Relaxed structures from a DFT study of tricarbonyl(2,3-dimethylbutadiene)ruthenium adsorbed on Co(0001), with a full layer of H in fcc hollows

They can include metastable forms and reference structures, such as a clean host or a free molecule. Learned potentials proposed many of the starting structures, and made any amorphous part.

A slab (C9Co64H26O3Ru, net moment 115.7 μB), relaxed in r2SCAN+rVV10 with the first 32 atoms held:
103
Lattice="9.8533 0 0 -4.9267 8.5332 0 0 0 28" pbc="T T F"
Co 0 1.422 5
Co 2.463 1.422 5
Co 4.927 1.422 5
Co 7.39 1.422 5
Co -1.232 3.555 5
Co 1.232 3.555 5
Co 3.695 3.555 5
Co 6.158 3.555 5
Co -2.463 5.689 5
Co 0 5.689 5
Co 2.463 5.689 5
Co 4.927 5.689 5
Co -3.695 7.822 5
Co -1.232 7.822 5
Co 1.232 7.822 5
Co 3.695 7.822 5
Co 1.232 0.711 7.001
Co 3.695 0.711 7.001
Co 6.158 0.711 7.001
Co 8.622 0.711 7.001
Co 0 2.844 7.001
Co 2.463 2.844 7.001
Co 4.927 2.844 7.001
Co 7.39 2.844 7.001
Co -1.232 4.978 7.001
Co 1.232 4.978 7.001
Co 3.695 4.978 7.001
Co 6.158 4.978 7.001
Co -2.463 7.111 7.001
Co 0 7.111 7.001
Co 2.463 7.111 7.001
Co 4.927 7.111 7.001
Co 3.671 7.836 9.049
Co -0.023 1.437 9.054
Co 2.439 1.435 9.055
Co 4.901 1.437 9.055
Co 7.365 1.436 9.053
Co -1.256 3.569 9.056
Co 1.207 3.569 9.053
Co 3.67 3.568 9.053
Co 6.134 3.569 9.054
Co -2.488 5.703 9.055
Co -0.025 5.704 9.055
Co 2.439 5.702 9.051
Co 4.903 5.702 9.052
Co -3.718 7.837 9.053
Co -1.256 7.837 9.055
Co 1.205 7.837 9.053
Co 1.205 0.726 11.037
Co 3.674 0.727 11.038
Co 6.13 0.728 11.034
Co 8.602 0.728 11.031
Co 2.438 2.85 11.034
Co -0.023 2.858 11.044
Co 4.903 2.859 11.043
Co 7.366 2.853 11.037
Co -1.252 4.991 11.036
Co 1.201 4.994 11.034
Co 3.676 4.987 11.023
Co 6.132 4.994 11.038
Co -2.489 7.121 11.039
Co -0.023 7.125 11.042
Co 2.432 7.124 11.024
Co 4.911 7.126 11.027
H 7.369 0.02 11.937
H 2.431 4.271 11.934
H 3.679 6.42 11.923
H 2.444 0.011 11.955
H 4.908 0.01 11.968
H 9.827 0.007 11.958
H 1.211 2.143 11.971
H 6.137 2.145 11.97
H 8.602 2.146 11.967
H 3.675 2.15 11.969
H -0.018 4.279 11.97
H 4.913 4.276 11.965
H 7.37 4.276 11.952
H -1.255 6.413 11.966
H 1.211 6.407 11.967
H 6.135 6.413 11.97
H 2.769 5.331 13.984
H 2.556 7.294 13.989
H 6.556 5.066 14.162
H -3.649 8.36 14.176
C 3.498 5.043 14.731
C 3.208 7.726 14.74
H 7.991 0.259 14.882
H 3.586 3.97 14.869
C 4.702 5.813 14.902
C 4.549 7.231 14.905
C 6.025 5.141 15.118
C -4.156 8.169 15.129
H 0.413 0.595 15.505
H 5.881 4.126 15.49
H -3.183 5.676 15.813
H -3.414 7.778 15.824
Ru 3.231 6.367 16.47
O 0.194 6.06 16.553
C 1.334 6.173 16.577
C 3.76 5.019 17.722
C 3.469 7.788 17.73
O 8.547 0.135 18.446
O 4.089 4.186 18.435

A slab (C9Co64H26O3Ru, net moment 115.7 μB), relaxed in r2SCAN+rVV10 with the first 32 atoms held:
103
Lattice="9.8533 0 0 -4.9267 8.5332 0 0 0 28" pbc="T T F"
Co 0 1.422 5
Co 2.463 1.422 5
Co 4.927 1.422 5
Co 7.39 1.422 5
Co -1.232 3.555 5
Co 1.232 3.555 5
Co 3.695 3.555 5
Co 6.158 3.555 5
Co -2.463 5.689 5
Co 0 5.689 5
Co 2.463 5.689 5
Co 4.927 5.689 5
Co -3.695 7.822 5
Co -1.232 7.822 5
Co 1.232 7.822 5
Co 3.695 7.822 5
Co 1.232 0.711 7.001
Co 3.695 0.711 7.001
Co 6.158 0.711 7.001
Co 8.622 0.711 7.001
Co 0 2.844 7.001
Co 2.463 2.844 7.001
Co 4.927 2.844 7.001
Co 7.39 2.844 7.001
Co -1.232 4.978 7.001
Co 1.232 4.978 7.001
Co 3.695 4.978 7.001
Co 6.158 4.978 7.001
Co -2.463 7.111 7.001
Co 0 7.111 7.001
Co 2.463 7.111 7.001
Co 4.927 7.111 7.001
Co 4.902 1.436 9.049
Co -0.024 1.437 9.054
Co 2.437 1.437 9.053
Co 7.368 1.437 9.052
Co -1.256 3.568 9.054
Co 1.206 3.57 9.055
Co 3.67 3.569 9.054
Co 6.135 3.57 9.054
Co -2.488 5.702 9.053
Co -0.025 5.701 9.053
Co 2.439 5.702 9.054
Co 4.902 5.702 9.056
Co -3.72 7.837 9.055
Co -1.256 7.835 9.051
Co 1.208 7.835 9.051
Co 3.671 7.836 9.055
Co 1.209 0.724 11.042
Co 3.663 0.725 11.024
Co 6.143 0.727 11.026
Co 8.596 0.721 11.038
Co -0.021 2.86 11.038
Co 2.436 2.861 11.034
Co 4.906 2.861 11.032
Co 7.363 2.859 11.037
Co -1.256 4.983 11.033
Co 1.209 4.992 11.043
Co 3.671 4.986 11.037
Co 6.136 4.992 11.044
Co -2.494 7.127 11.035
Co -0.019 7.119 11.022
Co 2.438 7.127 11.037
Co 4.906 7.124 11.035
H 4.912 0.02 11.919
H 3.675 2.152 11.941
H -1.264 6.404 11.934
H 2.444 0.007 11.968
H 7.366 0.013 11.969
H 9.83 0.013 11.966
H 1.213 2.143 11.968
H 6.132 2.14 11.957
H 8.603 2.144 11.955
H -0.02 4.284 11.969
H 2.442 4.278 11.969
H 4.907 4.278 11.968
H 7.37 4.276 11.971
H 1.22 6.408 11.963
H 3.675 6.409 11.951
H 6.14 6.411 11.971
H 3.83 0.814 13.984
H -0.786 7.397 13.969
H 7.422 2.055 14.179
H 3.013 7.32 14.156
C 4.459 1.273 14.738
C -0.043 7.141 14.715
H 0.098 6.073 14.847
C 5.823 0.844 14.902
H 4.263 2.33 14.887
C 1.12 7.969 14.892
C 6.923 1.837 15.131
C 2.474 7.362 15.109
H 6.519 2.776 15.508
H 2.379 6.338 15.472
H 7.682 1.481 15.826
H 3.09 7.922 15.811
O -3.398 7.986 16.537
Ru -0.379 8.441 16.461
C -2.265 8.153 16.564
C 4.714 1.329 17.731
C 0.212 7.112 17.705
O 0.579 6.29 18.413
O 4.821 2.209 18.456

A slab (C9Co64H26O3Ru, net moment 115.7 μB), relaxed in r2SCAN+rVV10 with the first 32 atoms held:
103
Lattice="9.8533 0 0 -4.9267 8.5332 0 0 0 28" pbc="T T F"
Co 0 1.422 5
Co 2.463 1.422 5
Co 4.927 1.422 5
Co 7.39 1.422 5
Co -1.232 3.555 5
Co 1.232 3.555 5
Co 3.695 3.555 5
Co 6.158 3.555 5
Co -2.463 5.689 5
Co 0 5.689 5
Co 2.463 5.689 5
Co 4.927 5.689 5
Co -3.695 7.822 5
Co -1.232 7.822 5
Co 1.232 7.822 5
Co 3.695 7.822 5
Co 1.232 0.711 7.001
Co 3.695 0.711 7.001
Co 6.158 0.711 7.001
Co 8.622 0.711 7.001
Co 0 2.844 7.001
Co 2.463 2.844 7.001
Co 4.927 2.844 7.001
Co 7.39 2.844 7.001
Co -1.232 4.978 7.001
Co 1.232 4.978 7.001
Co 3.695 4.978 7.001
Co 6.158 4.978 7.001
Co -2.463 7.111 7.001
Co 0 7.111 7.001
Co 2.463 7.111 7.001
Co 4.927 7.111 7.001
Co 1.207 3.57 9.049
Co -0.025 1.435 9.051
Co 2.439 1.435 9.051
Co 4.902 1.437 9.054
Co 7.365 1.436 9.055
Co -1.259 3.57 9.052
Co 3.672 3.57 9.053
Co 6.133 3.57 9.054
Co -2.489 5.701 9.054
Co -0.026 5.703 9.054
Co 2.439 5.702 9.053
Co 4.902 5.704 9.055
Co -3.72 7.834 9.053
Co -1.257 7.836 9.053
Co 1.207 7.836 9.056
Co 3.67 7.836 9.054
Co 1.204 0.72 11.024
Co 3.676 0.727 11.034
Co 6.131 0.725 11.035
Co 8.599 0.728 11.037
Co -0.033 2.861 11.028
Co 2.446 2.857 11.023
Co 4.9 2.858 11.043
Co 7.367 2.854 11.037
Co -1.253 4.992 11.036
Co 1.202 4.995 11.031
Co 3.676 4.995 11.034
Co 6.13 4.994 11.037
Co -2.487 7.117 11.034
Co -0.025 7.125 11.043
Co 2.44 7.119 11.038
Co 4.901 7.125 11.042
H 2.452 0.004 11.937
H 1.203 2.155 11.922
H 2.442 4.286 11.936
H 4.904 0.012 11.968
H 7.367 0.009 11.951
H 9.826 0.009 11.962
H 3.674 2.14 11.968
H 6.139 2.147 11.966
H 8.603 2.146 11.969
H -0.018 4.274 11.96
H 4.903 4.276 11.969
H 7.366 4.278 11.952
H -1.253 6.411 11.969
H 1.21 6.412 11.968
H 3.674 6.412 11.972
H 6.137 6.416 11.968
H 2.143 1.12 13.994
H 2.271 3.088 14.001
H 8.216 0.703 14.146
H -1.417 4.004 14.167
C 1.419 0.799 14.733
C 1.597 3.492 14.748
C 0.183 1.517 14.897
C 0.277 2.941 14.904
H 1.694 4.563 14.893
H -3.55 8.257 14.869
C 8.742 0.79 15.104
C -0.912 3.829 15.123
H -0.597 4.799 15.508
H 3.999 8.311 15.467
H 8.073 1.292 15.801
H -1.642 3.403 15.81
Ru 1.619 2.131 16.477
O 4.665 1.945 16.581
C 3.522 2.012 16.597
C 1.137 0.761 17.723
C 1.313 3.539 17.736
O -4.089 8.447 18.432
O 1.121 4.411 18.452

A slab (C9Co64H26O3Ru, net moment 115.7 μB), relaxed in r2SCAN+rVV10 with the first 32 atoms held:
103
Lattice="9.8533 0 0 -4.9267 8.5332 0 0 0 28" pbc="T T F"
Co 0 1.422 5
Co 2.463 1.422 5
Co 4.927 1.422 5
Co 7.39 1.422 5
Co -1.232 3.555 5
Co 1.232 3.555 5
Co 3.695 3.555 5
Co 6.158 3.555 5
Co -2.463 5.689 5
Co 0 5.689 5
Co 2.463 5.689 5
Co 4.927 5.689 5
Co -3.695 7.822 5
Co -1.232 7.822 5
Co 1.232 7.822 5
Co 3.695 7.822 5
Co 1.232 0.711 7.001
Co 3.695 0.711 7.001
Co 6.158 0.711 7.001
Co 8.622 0.711 7.001
Co 0 2.844 7.001
Co 2.463 2.844 7.001
Co 4.927 2.844 7.001
Co 7.39 2.844 7.001
Co -1.232 4.978 7.001
Co 1.232 4.978 7.001
Co 3.695 4.978 7.001
Co 6.158 4.978 7.001
Co -2.463 7.111 7.001
Co 0 7.111 7.001
Co 2.463 7.111 7.001
Co 4.927 7.111 7.001
Co -0.026 1.437 9.055
Co 2.436 1.438 9.055
Co 4.9 1.437 9.053
Co 7.365 1.437 9.054
Co -1.258 3.571 9.052
Co 1.206 3.571 9.052
Co 3.669 3.57 9.054
Co 6.132 3.571 9.052
Co -2.49 5.705 9.053
Co -0.026 5.703 9.052
Co 2.437 5.705 9.054
Co 4.9 5.705 9.054
Co -3.721 7.838 9.056
Co -1.258 7.838 9.052
Co 1.206 7.837 9.053
Co 3.669 7.838 9.054
Co 1.207 0.724 11.038
Co 3.662 0.732 11.037
Co 6.137 0.73 11.026
Co 8.597 0.726 11.041
Co -0.028 2.858 11.03
Co 2.442 2.858 11.037
Co 4.901 2.855 11.04
Co 7.363 2.857 11.039
Co -1.26 4.994 11.024
Co 1.208 5.002 11.039
Co 3.668 4.992 11.026
Co 6.134 4.997 11.035
Co -2.493 7.129 11.04
Co -0.02 7.119 11.029
Co 2.433 7.126 11.041
Co 4.905 7.126 11.04
H 4.897 0.011 11.93
H -0.019 4.286 11.941
H 4.912 4.276 11.947
H -1.254 6.42 11.948
H 2.443 0.012 11.972
H 7.371 0.008 11.961
H 9.83 0.015 11.968
H 1.211 2.147 11.955
H 3.676 2.15 11.975
H 6.135 2.15 11.966
H 8.595 2.147 11.965
H 2.43 4.274 11.955
H 7.363 4.277 11.953
H 1.214 6.415 11.982
H 3.671 6.422 11.952
H 6.136 6.409 11.974
H -0.006 3.361 14.015
H -1.321 4.962 13.974
O 3.765 4.934 14.49
O 0.798 8.46 14.494
H -1.948 6.37 14.837
H 1.266 2.538 14.925
C -1.684 5.316 14.938
C 0.27 2.98 14.997
C 2.855 5.331 15.066
C 1.041 7.492 15.062
H -0.429 2.175 15.248
H -2.604 4.768 15.167
C -0.689 5.12 16.041
C 0.23 4.03 16.065
Ru 1.378 5.935 16.117
H -1.171 6.969 17.027
H 1.955 3.273 17.099
C -0.58 6.064 17.12
C 1.16 4.008 17.16
C 2.371 6.783 17.51
H -0.47 5.714 18.139
H 0.816 4.201 18.169
O 2.934 7.264 18.384

A slab (C9Co64H26O3Ru, net moment 98.7 μB), relaxed in rev-vdW-DF2 with the first 32 atoms held:
103
Lattice="9.8918 0 0 -4.9459 8.5665 0 0 0 28.1092" pbc="T T F"
Co 0 1.428 5.019
Co 2.473 1.428 5.019
Co 4.946 1.428 5.019
Co 7.419 1.428 5.019
Co -1.237 3.569 5.019
Co 1.237 3.569 5.019
Co 3.709 3.569 5.019
Co 6.182 3.569 5.019
Co -2.473 5.711 5.019
Co 0 5.711 5.019
Co 2.473 5.711 5.019
Co 4.946 5.711 5.019
Co -3.709 7.853 5.019
Co -1.237 7.853 5.019
Co 1.237 7.853 5.019
Co 3.709 7.853 5.019
Co 1.237 0.714 7.028
Co 3.709 0.714 7.028
Co 6.182 0.714 7.028
Co 8.656 0.714 7.028
Co 0 2.855 7.028
Co 2.473 2.855 7.028
Co 4.946 2.855 7.028
Co 7.419 2.855 7.028
Co -1.237 4.997 7.028
Co 1.237 4.997 7.028
Co 3.709 4.997 7.028
Co 6.182 4.997 7.028
Co -2.473 7.139 7.028
Co 0 7.139 7.028
Co 2.473 7.139 7.028
Co 4.946 7.139 7.028
Co -0.001 1.428 9.048
Co 2.471 1.428 9.048
Co 4.944 1.428 9.048
Co 7.418 1.428 9.048
Co -1.238 3.57 9.046
Co 1.236 3.57 9.047
Co 3.708 3.57 9.048
Co 6.181 3.57 9.048
Co -2.475 5.713 9.046
Co -0.001 5.712 9.046
Co 2.472 5.712 9.047
Co 4.945 5.712 9.048
Co -3.711 7.853 9.048
Co -1.238 7.854 9.049
Co 1.236 7.853 9.047
Co 3.708 7.853 9.049
Co 1.235 0.714 11.031
Co 3.707 0.716 11.031
Co 6.181 0.716 11.026
Co 8.653 0.714 11.032
Co -0.003 2.856 11.025
Co 2.473 2.856 11.029
Co 4.944 2.856 11.031
Co 7.416 2.855 11.03
Co -1.24 4.999 11.024
Co 1.237 5.001 11.029
Co 3.707 4.998 11.026
Co 6.18 4.999 11.028
Co -2.476 7.14 11.031
Co -0.001 7.139 11.026
Co 2.471 7.139 11.03
Co 4.944 7.14 11.032
H 4.938 0.001 11.945
H 1.233 2.144 11.947
H -0.003 4.29 11.939
H 4.945 4.285 11.947
H 7.412 4.285 11.947
H -1.241 6.43 11.947
H 2.468 0.002 11.957
H 7.415 0 11.951
H 9.887 0.004 11.957
H 3.705 2.147 11.957
H 6.178 2.146 11.955
H 8.648 2.145 11.953
H 2.462 4.283 11.951
H 1.232 6.428 11.957
H 3.704 6.431 11.951
H 6.177 6.425 11.957
H 0.122 3.292 14.03
H -1.221 4.905 14.022
O 3.913 4.867 14.581
O 0.927 8.375 14.585
H 1.38 2.428 14.948
H -1.882 6.279 14.942
C 0.382 2.885 15.016
C -1.591 5.221 15.007
H -0.337 2.076 15.241
H -2.506 4.64 15.219
C 2.988 5.249 15.16
C 1.16 7.4 15.16
C 0.337 3.915 16.108
C -0.587 5.008 16.105
Ru 1.487 5.825 16.208
H 2.068 3.135 17.142
H -1.073 6.846 17.134
C 1.264 3.871 17.213
C -0.481 5.932 17.208
C 2.461 6.653 17.636
H 0.912 4.041 18.232
H -0.374 5.558 18.228
O 3.011 7.121 18.536

A slab (C9Co64H26O3Ru, net moment 100.5 μB), relaxed in vdW-DF2 with the first 32 atoms held:
103
Lattice="10.2031 0 0 -5.1016 8.8362 0 0 0 28.994" pbc="T T F"
Co 0 1.472 5.178
Co 2.55 1.472 5.178
Co 5.102 1.472 5.178
Co 7.652 1.472 5.178
Co -1.276 3.681 5.178
Co 1.276 3.681 5.178
Co 3.826 3.681 5.178
Co 6.377 3.681 5.178
Co -2.55 5.891 5.178
Co 0 5.891 5.178
Co 2.55 5.891 5.178
Co 5.102 5.891 5.178
Co -3.826 8.1 5.178
Co -1.276 8.1 5.178
Co 1.276 8.1 5.178
Co 3.826 8.1 5.178
Co 1.276 0.736 7.25
Co 3.826 0.736 7.25
Co 6.377 0.736 7.25
Co 8.928 0.736 7.25
Co 0 2.945 7.25
Co 2.55 2.945 7.25
Co 5.102 2.945 7.25
Co 7.652 2.945 7.25
Co -1.276 5.155 7.25
Co 1.276 5.155 7.25
Co 3.826 5.155 7.25
Co 6.377 5.155 7.25
Co -2.55 7.363 7.25
Co 0 7.363 7.25
Co 2.55 7.363 7.25
Co 5.102 7.363 7.25
Co -0.002 1.473 9.333
Co 2.547 1.474 9.333
Co 5.098 1.474 9.333
Co 7.651 1.474 9.333
Co -1.279 3.683 9.331
Co 1.274 3.683 9.332
Co 3.824 3.683 9.333
Co 6.374 3.683 9.333
Co -2.554 5.894 9.331
Co -0.002 5.892 9.33
Co 2.548 5.893 9.331
Co 5.099 5.893 9.333
Co -3.829 8.101 9.334
Co -1.279 8.102 9.333
Co 1.273 8.101 9.332
Co 3.824 8.101 9.334
Co 1.272 0.737 11.382
Co 3.82 0.741 11.381
Co 6.374 0.74 11.375
Co 8.924 0.739 11.383
Co -0.005 2.945 11.371
Co 2.549 2.947 11.38
Co 5.098 2.946 11.382
Co 7.647 2.947 11.381
Co -1.282 5.158 11.37
Co 1.274 5.161 11.377
Co 3.821 5.156 11.375
Co 6.373 5.157 11.379
Co -2.557 7.366 11.382
Co -0.003 7.364 11.374
Co 2.546 7.365 11.379
Co 5.098 7.367 11.382
H 2.543 0.004 12.277
H 5.089 0.002 12.259
H 7.647 0.001 12.269
H 10.195 0.006 12.277
H 1.268 2.214 12.267
H 3.819 2.216 12.278
H 6.369 2.216 12.274
H 8.919 2.215 12.274
H -0.006 4.425 12.253
H 2.537 4.42 12.27
H 5.098 4.421 12.264
H 7.645 4.422 12.268
H -1.283 6.634 12.265
H 1.268 6.632 12.277
H 3.817 6.636 12.267
H 6.368 6.629 12.277
H -1.148 5.106 14.45
H 0.251 3.506 14.462
O 4.073 5.18 14.947
O 0.976 8.696 14.943
H 1.499 2.661 15.386
C 0.506 3.11 15.444
C -1.52 5.412 15.426
H -1.839 6.454 15.359
C 3.151 5.563 15.533
C 1.24 7.733 15.526
H -2.411 4.81 15.645
H -0.205 2.305 15.672
C 0.451 4.158 16.54
C -0.497 5.233 16.532
Ru 1.613 6.138 16.609
H -1.038 7.068 17.535
H 2.198 3.398 17.559
C 1.394 4.121 17.633
C -0.422 6.181 17.619
C 2.595 7.012 18.074
H 1.064 4.304 18.647
H -0.29 5.837 18.637
O 3.14 7.495 18.97
